Relaxed structures from a DFT study of an O vacancy holding one H in amorphous InGaZnO4 of low density (5.53 g/cm³)

They can include metastable forms and reference structures, such as a clean host or a free molecule. Learned potentials proposed many of the starting structures, and made any amorphous part.

A periodic cell (24 Ga, 1 H, 24 In, 95 O and 24 Zn atoms, charge +1), relaxed in r2SCAN:
168
Lattice="13.1285 0 0 0 13.1285 0 0 0 13.1285" pbc="T T T"
Ga 11.723 0.378 0.02
O 1.762 11.879 0.006
O 2.886 2.37 0.105
Zn 6.147 3.546 0.076
O 11.603 7.387 0.245
O 1.277 7.574 0.206
O 7.782 0.086 0.279
Zn 1.565 0.78 0.29
Zn 0.103 10.822 0.418
In 9.998 6.126 0.514
O 11.462 11.745 0.481
In 5.62 9.913 0.57
O 0.454 4.2 0.729
O 6.047 7.959 0.745
Ga 6.062 0.379 0.79
O 12.987 1.454 0.885
O 3.517 9.632 0.885
O 2.813 5.391 0.967
O 5.192 11.903 1.03
O 5.82 5.209 1.056
Zn 9.409 9.077 1.211
Zn 9.229 2.755 1.343
O 10.57 4.335 1.369
O 7.827 10.333 1.372
Ga 2.103 8.638 1.53
In 3.211 11.602 1.593
Zn 0.969 6.034 1.662
Zn 3.95 1.95 1.84
H 10.826 9.579 1.914
O 2.66 0.443 2.047
O 9.013 7.276 2.032
Zn 12.025 8.411 1.962
O 0.604 9.738 1.974
Ga 4.281 5.213 2.107
Zn 0.429 2.692 2.247
O 5.749 1.22 2.394
In 6.763 6.982 2.414
O 12.785 6.811 2.759
O 3.941 3.577 2.88
O 2.366 7.571 2.988
O 9.639 2.472 3.135
Zn 10.829 4.042 3.427
O 4.85 6.459 3.352
In 7.652 10.729 3.408
O 12.727 3.827 3.495
O 2.938 10.884 3.539
O 7.097 8.711 3.655
Zn 1.798 0.262 3.777
O 7.647 5.704 3.829
Ga 5.922 0.268 3.948
Zn 1.051 10.321 3.906
O 5.759 11.522 3.854
O 1.624 2.164 3.965
In 9.391 6.85 4.216
Ga 3.619 7.499 4.297
O 11.063 8.092 4.313
O 7.709 0.207 4.397
Ga 8.795 1.722 4.533
Ga 12.775 7.349 4.504
Ga 4.296 10.726 4.738
O 9.212 10.854 4.699
O 0.767 12.117 4.656
In 3.711 3.02 4.85
O 4.505 0.982 4.881
O 10.368 5.155 4.927
Ga 0.5 3.283 4.966
O 0.643 8.808 5.021
O 4.552 8.916 5.106
Ga 7.06 4.659 5.153
Zn 10.221 9.413 5.425
O 7.835 2.975 5.483
O 5.303 4.328 5.596
In 6.644 8.642 5.663
O 9.889 0.933 5.797
Zn 9.002 12.363 5.812
O 1.996 3.97 5.893
O 13.092 6.088 5.864
O 8.693 7.999 5.941
O 3.112 6.709 5.962
O 12.446 3.161 6.343
O 4.284 11.618 6.344
Ga 1.658 5.702 6.488
Ga 1.012 12.354 6.48
Ga 4.107 0.431 6.648
O 6.944 10.489 6.708
O 2.24 0.575 6.754
In 11.358 5.011 6.774
O 7.762 5.169 6.834
Zn 0.243 9.432 6.753
O 11.385 9.857 6.89
In 11.388 1.536 7.048
O 4.002 2.453 7.029
O 12.499 12.884 7.122
Ga 8.258 3.424 7.291
O 1.468 10.792 7.304
Ga 5.244 3.795 7.379
O 6.261 7.614 7.428
Zn 2.145 2.393 7.532
O 10.027 3.362 7.681
In 4.316 7.078 7.718
Ga 5.598 11.403 7.749
In 8.338 6.917 7.793
O 9.294 11.894 7.809
O 10.574 6.694 7.891
Zn 11.301 11.623 7.866
O 5.369 0.125 8
Ga 8.224 10.354 8.046
O 6.7 2.982 8.172
O 1.508 5.717 8.347
O 4.53 5.119 8.438
Zn 2.841 10.222 8.524
O 0.125 8.628 8.626
In 11.106 8.661 8.607
O 2.928 8.196 8.734
O 8.929 8.852 8.828
O 1.028 2.591 8.953
O 4.681 10.389 8.986
O 11.412 1.236 9.113
O 11.906 4.789 9.068
Ga 1.351 7.382 9.154
Zn 5.901 1.578 9.266
O 7.089 11.166 9.276
Zn 8.502 12.633 9.5
O 11.503 10.624 9.551
O 8.807 6.037 9.742
In 10.8 3.075 9.777
In 0.706 4.41 9.899
Ga 10.71 5.99 9.852
Zn 0.257 10.214 9.962
Zn 5.935 9.517 10.116
O 1.942 10.977 10.138
In 0.137 1.158 10.203
O 4.416 2.515 10.24
O 7.107 0.562 10.418
O 8.88 2.78 10.373
In 4.332 4.61 10.455
O 11.03 7.675 10.584
Zn 5.852 12.201 10.749
O 0.722 6.844 10.835
O 6.734 7.976 10.752
In 8.789 8.028 11.006
O 12.602 3.014 11.115
O 9.388 12.399 11.25
O 1.938 0.831 11.32
O 2.283 4.526 11.296
In 8.324 4.577 11.301
O 4.146 6.537 11.329
Ga 2.449 12.136 11.384
O 4.187 12.795 11.441
O 6.214 4.653 11.456
In 11.094 11.109 11.55
O 12.401 12.92 11.494
O 10.553 4.892 11.583
Ga 3.841 1.531 11.681
In 8.552 1.34 11.876
O 12.806 9.708 11.877
O 6.347 10.634 11.853
Ga 12.687 7.848 11.981
Zn 2.458 6.725 12.086
In 6.023 6.648 12.281
O 9.47 9.621 12.287
O 8.316 6.445 12.45
In 8.196 11.306 12.641
O 5.348 1.774 12.912
In 11.768 3.519 12.939
O 10.444 1.73 13.002
O 8.05 3.142 13.041
Ga 2.109 4.006 13.059

A periodic cell (24 Ga, 1 H, 24 In, 95 O and 24 Zn atoms, charge +1), relaxed in HSE06:
168
Lattice="13.1285 0 0 0 13.1285 0 0 0 13.1285" pbc="T T T"
Ga 11.737 0.383 0.026
O 1.791 11.862 0
O 2.86 2.369 0.09
Zn 6.164 3.548 0.075
O 11.614 7.355 0.21
O 1.325 7.553 0.245
O 7.786 0.085 0.257
Zn 1.588 0.755 0.305
Zn 0.117 10.818 0.395
In 9.98 6.154 0.545
O 11.469 11.742 0.452
In 5.635 9.905 0.559
O 0.412 4.174 0.696
Ga 6.082 0.367 0.813
O 6.075 7.962 0.753
O 13.014 1.365 0.941
O 3.551 9.632 0.882
O 2.788 5.322 1.024
O 5.219 11.886 1.036
O 5.81 5.21 1.059
Zn 9.419 9.085 1.219
Zn 9.246 2.748 1.334
O 10.551 4.353 1.348
O 7.847 10.342 1.38
Ga 2.144 8.632 1.53
Zn 0.964 6.037 1.644
In 3.24 11.591 1.588
Zn 3.985 1.942 1.823
Zn 12.1 8.403 1.89
H 10.863 9.556 1.906
O 0.637 9.738 1.946
O 2.704 0.424 2.042
Ga 4.282 5.184 2.12
O 9.002 7.285 2.05
Zn 0.381 2.688 2.227
O 5.786 1.194 2.416
In 6.745 6.988 2.434
O 12.791 6.817 2.76
O 3.998 3.545 2.901
O 2.381 7.614 3.018
O 9.622 2.482 3.137
Zn 10.818 4.04 3.43
O 4.84 6.448 3.352
In 7.641 10.698 3.409
O 12.711 3.812 3.494
O 2.966 10.873 3.525
O 7.076 8.704 3.677
Zn 1.804 0.273 3.755
O 7.631 5.721 3.847
Zn 1.072 10.314 3.885
O 5.783 11.521 3.877
Ga 5.933 0.266 3.975
O 1.626 2.168 3.964
In 9.374 6.847 4.238
Ga 3.63 7.497 4.31
O 11.037 8.066 4.346
O 7.705 0.238 4.451
Ga 8.797 1.739 4.544
Ga 12.757 7.358 4.498
O 0.801 12.113 4.646
Ga 4.307 10.722 4.736
O 9.194 10.862 4.686
O 4.516 0.985 4.9
In 3.717 3.01 4.857
O 10.357 5.157 4.931
Ga 0.504 3.284 4.951
O 0.604 8.825 5.013
O 4.56 8.915 5.113
Ga 7.048 4.668 5.163
Zn 10.214 9.425 5.408
O 7.844 2.999 5.486
O 5.299 4.323 5.611
In 6.633 8.641 5.684
O 9.905 0.945 5.788
Zn 8.988 12.38 5.802
O 1.995 3.974 5.878
O 13.088 6.09 5.854
O 3.112 6.707 5.974
O 8.669 7.998 5.952
O 12.451 3.166 6.332
O 4.29 11.619 6.338
Ga 1.65 5.701 6.478
Ga 1.012 12.349 6.468
Ga 4.104 0.424 6.653
Zn 0.227 9.45 6.746
O 6.931 10.475 6.729
O 2.24 0.564 6.766
In 11.357 5.016 6.76
O 7.753 5.18 6.841
O 11.363 9.858 6.892
In 11.411 1.533 7.016
O 3.998 2.456 7.034
O 12.483 12.871 7.073
Ga 8.254 3.44 7.288
O 1.455 10.798 7.315
Ga 5.234 3.797 7.389
O 6.241 7.597 7.43
Zn 2.138 2.38 7.528
O 10.022 3.374 7.672
In 4.306 7.062 7.726
In 8.325 6.922 7.794
Ga 5.586 11.398 7.754
O 9.277 11.895 7.805
O 10.565 6.692 7.892
Zn 11.289 11.626 7.857
O 5.354 0.117 8.012
Ga 8.217 10.358 8.053
O 6.698 2.985 8.164
O 1.486 5.72 8.336
O 4.526 5.114 8.459
Zn 2.835 10.21 8.536
O 0.104 8.627 8.618
In 11.09 8.667 8.59
O 2.919 8.176 8.732
O 8.921 8.853 8.831
O 1.062 2.596 8.98
O 4.682 10.374 8.98
O 11.462 1.262 9.073
O 11.905 4.793 9.059
Ga 1.332 7.383 9.137
Zn 5.897 1.584 9.265
O 7.085 11.167 9.284
O 11.493 10.628 9.546
Zn 8.489 12.628 9.504
In 10.809 3.073 9.735
O 8.794 6.053 9.741
Ga 10.691 5.985 9.825
In 0.705 4.41 9.884
Zn 0.251 10.217 9.949
Zn 5.939 9.532 10.133
In 0.144 1.183 10.221
O 1.941 10.966 10.15
O 4.435 2.532 10.285
O 7.114 0.58 10.423
O 8.918 2.787 10.391
In 4.339 4.617 10.476
O 11.023 7.672 10.559
O 0.71 6.88 10.827
O 6.728 7.987 10.787
Zn 5.864 12.221 10.773
In 8.772 8.027 11.009
O 12.586 3.03 11.099
O 1.937 0.816 11.312
O 2.263 4.551 11.299
In 8.335 4.58 11.302
O 9.385 12.4 11.252
O 4.152 6.517 11.367
Ga 2.459 12.134 11.379
O 4.189 12.806 11.445
O 6.232 4.665 11.461
In 11.096 11.131 11.535
O 12.385 12.947 11.482
O 10.544 4.907 11.553
Ga 3.835 1.534 11.701
In 8.572 1.34 11.873
Ga 12.579 7.852 11.88
O 12.777 9.702 11.856
O 6.364 10.648 11.865
Zn 2.432 6.735 12.06
In 6.027 6.645 12.299
O 9.464 9.619 12.273
O 8.333 6.444 12.448
In 8.211 11.303 12.649
In 11.724 3.574 12.89
O 10.468 1.745 13.008
O 5.314 1.774 12.984
O 8.057 3.129 13.028
Ga 2.081 4 13.054

A periodic cell (24 Ga, 24 In, 96 O and 24 Zn atoms), relaxed in r2SCAN:
168
Lattice="13.1285 0 0 0 13.1285 0 0 0 13.1285" pbc="T T T"
Ga 11.662 0.391 -0.001
O 1.718 11.838 0.022
O 2.885 2.341 0.121
Zn 6.169 3.589 0.098
O 7.758 0.128 0.264
Zn 1.559 0.764 0.32
O 1.234 7.629 0.258
Zn 0.022 10.794 0.406
O 11.37 11.718 0.439
In 5.568 9.939 0.556
O 0.451 4.031 0.715
In 10.146 6.45 0.676
O 6.117 8.017 0.708
Ga 6.037 0.415 0.779
O 2.817 5.421 0.837
O 10.957 8.451 0.751
Zn 9.221 9.14 1.009
O 3.486 9.618 0.969
O 12.982 1.094 1.094
O 5.807 5.26 1.063
O 5.179 11.925 1.052
Zn 9.333 2.842 1.272
O 10.551 4.48 1.343
Zn 0.479 5.995 1.284
O 7.83 10.431 1.295
Ga 2.038 8.635 1.605
In 3.187 11.61 1.6
Zn 3.922 1.979 1.875
O 0.549 9.806 2.049
O 2.669 0.451 2.062
Zn 0.052 2.615 2.106
Ga 4.212 5.247 2.058
O 8.87 7.345 2.126
Zn 12.065 8.578 2.272
O 5.734 1.255 2.39
In 6.709 7.005 2.425
O 12.73 6.771 2.757
O 3.915 3.626 2.874
O 9.673 2.564 3.102
O 2.276 7.75 3.155
O 4.767 6.527 3.287
In 7.657 10.787 3.35
Zn 10.858 4.135 3.396
O 12.746 3.718 3.494
O 6.996 8.812 3.608
O 2.944 11.001 3.596
Zn 1.779 0.24 3.764
O 7.587 5.798 3.91
O 5.791 11.584 3.871
Ga 5.969 0.327 3.951
Zn 1.093 10.353 3.98
O 11.11 8.243 4.143
O 1.794 2.076 4.242
In 9.386 6.93 4.181
O 7.772 0.259 4.341
Ga 3.618 7.569 4.325
Ga 8.854 1.779 4.497
Ga 12.816 7.342 4.49
O 9.24 10.895 4.627
O 0.734 12.144 4.703
Ga 4.33 10.787 4.753
O 4.609 1.035 4.945
In 3.699 3.028 4.861
O 10.454 5.292 4.875
Ga 0.573 3.241 4.963
O 0.582 8.845 5.048
O 4.557 8.979 5.135
Ga 7.043 4.671 5.166
Zn 10.27 9.479 5.394
O 7.867 3.004 5.468
O 5.29 4.341 5.606
In 6.657 8.709 5.625
O 9.956 0.966 5.743
Zn 9.048 12.405 5.759
O 2.005 4.05 5.893
O 13.107 6.144 5.883
O 8.727 8.077 5.88
O 3.139 6.766 5.983
O 12.448 3.175 6.289
O 4.34 11.644 6.377
Ga 1.681 5.753 6.494
Ga 1.052 12.374 6.516
Ga 4.165 0.464 6.684
In 11.399 5.022 6.749
O 6.984 10.532 6.693
O 7.761 5.191 6.832
Zn 0.268 9.455 6.795
O 2.31 0.529 6.897
O 11.395 9.886 6.891
In 11.424 1.558 7.046
O 3.997 2.479 7.066
O 12.546 12.912 7.181
Ga 8.257 3.447 7.292
O 1.541 10.789 7.271
Ga 5.233 3.818 7.391
O 6.284 7.678 7.389
Zn 2.167 2.367 7.584
O 10.03 3.392 7.647
In 8.342 6.964 7.731
In 4.352 7.101 7.714
O 10.574 6.734 7.827
Ga 5.666 11.447 7.753
O 9.319 11.951 7.772
Zn 11.322 11.655 7.891
O 5.454 0.167 8.012
Ga 8.293 10.385 8.01
O 6.697 2.999 8.153
O 1.595 5.781 8.351
O 4.576 5.16 8.461
O 0.163 8.638 8.64
In 11.14 8.676 8.61
Zn 2.881 10.312 8.561
O 3.019 8.287 8.734
O 8.968 8.864 8.764
O 0.977 2.606 8.924
O 11.947 4.821 8.943
O 11.379 1.268 9.111
O 4.704 10.623 9.127
Ga 1.454 7.443 9.176
Zn 5.947 1.633 9.315
O 7.164 11.128 9.268
Zn 8.47 12.677 9.482
O 11.514 10.626 9.553
Ga 10.684 5.993 9.715
O 8.758 6.1 9.664
In 10.732 3.098 9.75
In 0.71 4.452 9.853
Zn 5.96 9.537 10.115
Zn 0.251 10.158 10.053
In 0.089 1.208 10.231
O 1.91 10.996 10.157
O 4.418 2.542 10.252
O 8.751 2.748 10.282
O 7.027 0.499 10.451
In 4.315 4.643 10.475
O 11.042 7.632 10.566
Zn 5.661 12.175 10.602
O 6.714 7.962 10.711
O 0.846 6.895 10.829
In 8.78 8.008 10.93
O 12.613 3.091 11.095
O 10.441 4.728 11.192
O 9.391 12.509 11.215
O 1.879 0.861 11.343
O 2.281 4.473 11.272
In 8.307 4.605 11.266
O 4.137 6.569 11.347
Ga 2.379 12.169 11.409
O 6.214 4.702 11.464
In 11.024 11.095 11.535
O 4.117 12.826 11.508
O 12.372 12.92 11.491
Ga 3.834 1.562 11.7
O 6.215 10.665 11.82
In 8.542 1.387 11.861
O 12.745 9.61 11.891
Ga 12.649 7.73 11.991
O 9.302 9.751 12.021
Zn 2.466 6.732 12.174
In 6.028 6.68 12.277
O 8.483 6.484 12.45
In 8.071 11.402 12.483
In 11.721 3.961 12.749
O 5.363 1.826 12.902
O 12.102 6.186 12.898
O 10.489 1.836 12.965
O 8.063 3.192 13.015
Ga 2.116 3.976 13.046

A periodic cell (24 Ga, 1 H, 24 In, 95 O and 24 Zn atoms, net moment 1 μB), relaxed in r2SCAN:
168
Lattice="13.1285 0 0 0 13.1285 0 0 0 13.1285" pbc="T T T"
O 7.623 0.061 0.118
Zn 6.176 3.532 0.136
O 1.28 7.551 0.305
Zn 0.182 10.718 0.305
In 5.423 9.839 0.373
O 11.445 11.723 0.435
Zn 1.515 0.693 0.583
O 0.442 4.172 0.642
O 3.013 5.24 0.634
In 9.946 6.378 0.745
O 6.24 8.036 0.721
Ga 5.957 0.287 0.762
O 3.46 9.502 0.848
H 10.429 8.309 0.997
O 12.887 1.178 1.051
O 5.896 5.216 1.115
O 5.142 11.777 1.078
Zn 9.355 2.805 1.217
Zn 0.285 6.098 1.22
O 10.621 4.403 1.263
O 8.55 10.814 1.468
Ga 2.026 8.593 1.631
Zn 10.425 10.587 1.598
In 3.077 11.478 1.567
Zn 3.99 1.905 1.826
Zn 13.011 2.741 1.992
Ga 4.235 5.119 2.01
O 1.034 10.176 1.961
O 2.74 0.395 2.112
O 5.787 1.149 2.384
O 8.774 6.499 2.419
Zn 11.335 8.446 2.354
In 6.699 6.968 2.472
O 12.591 7.005 2.66
O 3.913 3.514 2.857
O 9.616 2.588 3.075
O 4.68 6.497 3.162
O 2.178 7.746 3.219
Zn 10.809 4.126 3.396
In 7.756 10.77 3.352
O 12.719 3.736 3.473
O 7.226 8.796 3.541
O 3.079 11.072 3.62
O 5.92 11.57 3.908
Zn 2.147 0.146 3.96
Ga 5.971 0.307 3.987
Zn 1.202 10.431 3.961
Ga 3.605 7.514 4.284
O 10.969 8.143 4.269
In 9.259 6.841 4.417
Ga 12.811 7.451 4.425
O 7.726 0.395 4.517
O 1.786 1.942 4.488
Ga 8.83 1.891 4.537
O 7.132 6.339 4.527
O 9.355 11.021 4.613
Ga 4.465 10.738 4.731
O 4.477 0.915 4.913
In 3.604 2.999 4.916
Ga 0.59 3.248 4.937
O 10.34 5.176 4.934
O 1.008 12.117 4.941
O 4.662 8.908 4.951
O 0.504 8.984 4.972
O 2.003 4.34 5.436
Ga 6.905 4.778 5.364
Zn 10.221 9.532 5.406
O 7.871 3.175 5.463
In 6.679 8.519 5.541
O 9.98 1.07 5.747
O 5.179 4.272 5.685
O 13.059 6.285 5.848
Zn 9.035 12.507 5.766
O 3.136 6.871 5.997
O 8.751 8.159 6.036
O 12.463 3.255 6.262
Ga 1.651 5.827 6.39
O 4.342 11.51 6.389
O 6.986 10.43 6.613
Ga 4.185 0.377 6.694
In 11.411 5.054 6.738
Ga 1.137 12.369 6.745
Zn 0.268 9.426 6.752
O 11.403 9.887 6.864
In 11.492 1.615 7.028
O 7.67 5.2 7.029
O 3.911 2.37 7.153
O 12.585 12.955 7.236
Ga 8.254 3.462 7.332
O 2.506 0.223 7.439
Ga 5.147 3.693 7.452
O 6.247 7.723 7.451
O 10.026 3.413 7.662
In 4.355 7.028 7.731
O 1.34 10.757 7.667
Ga 5.726 11.367 7.711
O 9.319 11.912 7.723
O 10.531 6.706 7.826
In 8.275 6.997 7.84
Zn 11.298 11.673 7.776
O 5.593 0.101 7.89
Ga 8.32 10.306 7.889
O 6.684 2.931 8.13
O 1.591 5.759 8.259
O 4.565 5.096 8.491
O 0.137 8.512 8.544
In 11.138 8.658 8.561
Zn 2.705 1.774 8.68
Zn 2.975 10.221 8.67
O 0.964 2.515 8.76
O 3.034 8.226 8.752
O 9 8.866 8.807
O 11.953 4.809 8.921
O 11.312 1.245 9.087
Zn 6.028 1.514 9.229
Ga 1.451 7.392 9.154
O 4.768 10.652 9.177
O 7.215 11.031 9.192
O 11.626 10.645 9.447
Zn 0.388 10.356 9.539
Zn 8.503 12.538 9.496
In 10.698 3.078 9.731
In 0.742 4.336 9.67
Ga 10.674 5.976 9.672
O 8.754 6.112 9.723
In 0.04 1.166 10.123
O 4.33 2.42 10.12
Zn 6.072 9.497 10.055
O 8.709 2.725 10.253
O 7.032 0.412 10.409
O 2.025 10.652 10.382
In 4.306 4.621 10.493
O 11.081 7.61 10.509
O 2.054 0.705 10.592
Zn 5.684 12.104 10.629
O 6.743 7.923 10.74
O 0.884 6.889 10.836
In 8.808 8.009 10.997
O 12.62 3.055 11.057
O 2.274 4.393 11.136
O 10.421 4.713 11.145
In 8.27 4.556 11.244
O 9.438 12.459 11.219
Ga 2.412 12.144 11.283
O 4.173 6.566 11.355
In 11.117 11.061 11.415
O 6.168 4.618 11.487
O 12.417 12.896 11.481
O 4.159 12.77 11.6
Ga 3.798 1.485 11.651
In 8.514 1.319 11.811
Ga 12.614 7.726 11.806
O 6.335 10.613 11.812
O 9.476 9.746 11.915
O 12.622 9.564 12.018
Zn 2.519 6.749 12.205
In 6.056 6.633 12.319
O 8.407 6.408 12.45
In 11.746 4.067 12.643
In 8.198 11.277 12.569
O 10.403 1.76 12.903
Ga 2.074 3.916 12.921
O 11.928 6.364 12.909
Ga 11.646 0.421 13.046
O 5.169 1.824 13.043
O 2.609 2.164 13.001
O 8.042 3.133 12.982
O 1.73 11.991 13.031

A periodic cell (24 Ga, 1 H, 24 In, 95 O and 24 Zn atoms, net moment 1 μB), relaxed in HSE06:
168
Lattice="13.1285 0 0 0 13.1285 0 0 0 13.1285" pbc="T T T"
O 7.637 0.063 0.124
O 5.174 1.848 0.087
Zn 6.231 3.576 0.198
Zn 0.221 10.777 0.241
O 1.391 7.497 0.368
In 5.448 9.871 0.379
Zn 1.539 0.728 0.522
O 11.458 11.714 0.452
O 0.472 4.191 0.592
O 3.107 5.115 0.593
O 3.485 9.579 0.748
In 9.931 6.373 0.78
O 6.215 8.053 0.76
Ga 6.022 0.288 0.855
H 10.4 8.274 1.025
O 12.91 1.174 1.05
O 5.136 11.812 1.068
Zn 9.414 2.804 1.221
O 10.665 4.414 1.224
O 5.922 5.227 1.2
Zn 0.295 6.122 1.217
O 8.546 10.812 1.473
In 3.067 11.517 1.531
Ga 2.102 8.656 1.571
Zn 10.431 10.61 1.62
Zn 13.02 2.777 1.929
O 1.104 10.243 1.874
Zn 4.067 1.848 2.011
Ga 4.241 5.076 2.034
O 2.718 0.429 2.091
O 8.739 6.474 2.433
Zn 11.359 8.416 2.365
O 5.87 1.13 2.471
In 6.666 6.95 2.495
O 12.644 7.003 2.696
O 3.935 3.501 2.934
O 9.635 2.611 3.094
O 4.604 6.508 3.149
O 2.27 8.128 3.28
O 12.752 3.727 3.447
Zn 10.847 4.111 3.433
In 7.775 10.715 3.356
O 7.21 8.766 3.571
O 3.109 11.153 3.604
Zn 1.982 0.101 3.904
Zn 1.282 10.271 3.908
O 5.978 11.572 3.923
Ga 6.053 0.304 4.074
Ga 3.619 7.56 4.302
O 10.906 8.083 4.261
In 9.201 6.793 4.427
O 1.791 1.907 4.495
O 7.08 6.295 4.528
Ga 12.713 7.41 4.478
O 7.798 0.403 4.567
Ga 8.874 1.91 4.566
O 9.36 10.992 4.611
Ga 4.486 10.761 4.705
O 0.897 11.993 4.842
Ga 0.59 3.22 4.92
O 10.352 5.186 4.942
O 4.614 0.995 4.991
In 3.595 2.965 4.976
O 0.401 8.948 4.979
O 4.68 8.937 4.984
Ga 6.862 4.754 5.398
Zn 10.206 9.488 5.406
O 7.88 3.181 5.473
O 1.993 4.3 5.463
In 6.674 8.528 5.575
O 10.038 1.077 5.746
O 5.153 4.232 5.754
Zn 9.1 12.505 5.753
O 13.039 6.238 5.863
O 3.12 6.855 5.982
O 8.725 8.116 6.036
O 12.425 3.242 6.207
Ga 1.639 5.805 6.386
O 4.396 11.531 6.363
Ga 1.072 12.285 6.633
Ga 4.201 0.359 6.694
O 6.987 10.409 6.657
In 11.392 5.034 6.751
Zn 0.234 9.411 6.752
O 11.362 9.874 6.877
In 11.532 1.609 7.037
O 7.667 5.203 7.034
O 2.432 0.23 7.141
O 12.571 12.928 7.216
O 3.863 2.344 7.257
Ga 8.245 3.471 7.336
Ga 5.108 3.661 7.519
O 6.227 7.689 7.451
O 1.339 10.735 7.638
O 10.014 3.433 7.675
In 4.342 6.997 7.715
Ga 5.716 11.356 7.728
O 9.31 11.917 7.731
O 10.517 6.706 7.83
Zn 11.281 11.66 7.79
In 8.26 6.994 7.851
Ga 8.314 10.326 7.928
O 5.522 0.078 7.981
O 6.682 2.917 8.121
O 1.562 5.745 8.251
Zn 2.46 1.617 8.509
O 4.563 5.098 8.524
O 0.111 8.498 8.537
In 11.119 8.659 8.563
O 0.794 2.5 8.677
O 3.014 8.176 8.724
Zn 2.966 10.161 8.687
O 8.987 8.867 8.809
O 11.946 4.817 8.922
O 11.239 1.236 9.071
Ga 1.422 7.377 9.139
O 4.767 10.602 9.16
O 7.207 11.062 9.218
Zn 6.019 1.537 9.264
Zn 0.396 10.355 9.514
O 11.629 10.639 9.459
Zn 8.51 12.569 9.505
In 0.738 4.288 9.623
In 10.69 3.091 9.722
Ga 10.653 5.982 9.653
O 8.739 6.128 9.734
In 13.072 1.129 10.101
Zn 6.075 9.512 10.084
O 1.914 0.538 10.203
O 4.499 2.525 10.277
O 8.728 2.749 10.297
O 7.058 0.444 10.432
O 2.032 10.616 10.382
In 4.34 4.662 10.534
O 11.063 7.614 10.495
Zn 5.706 12.13 10.621
O 0.886 6.972 10.848
O 6.763 7.961 10.798
O 12.591 3.05 11.042
In 8.816 8.012 11.011
O 2.25 4.484 11.083
O 10.424 4.738 11.129
Ga 2.405 12.188 11.169
O 9.437 12.449 11.229
In 8.283 4.571 11.275
O 4.207 6.589 11.376
In 11.11 11.061 11.421
O 4.134 12.861 11.483
O 12.377 12.893 11.502
O 6.201 4.68 11.558
Ga 4.001 1.556 11.742
In 8.534 1.326 11.832
Ga 12.569 7.753 11.76
O 6.341 10.654 11.83
O 9.475 9.751 11.915
O 12.605 9.571 12.025
Zn 2.516 6.75 12.15
In 6.072 6.672 12.349
O 8.438 6.427 12.463
In 11.79 4.174 12.594
In 8.213 11.285 12.572
O 2.535 2.131 12.751
Ga 2.087 3.9 12.842
O 10.372 1.695 12.949
O 11.942 6.408 12.91
O 1.768 12.05 12.94
O 8.067 3.139 13.002
Ga 11.646 0.407 13.083
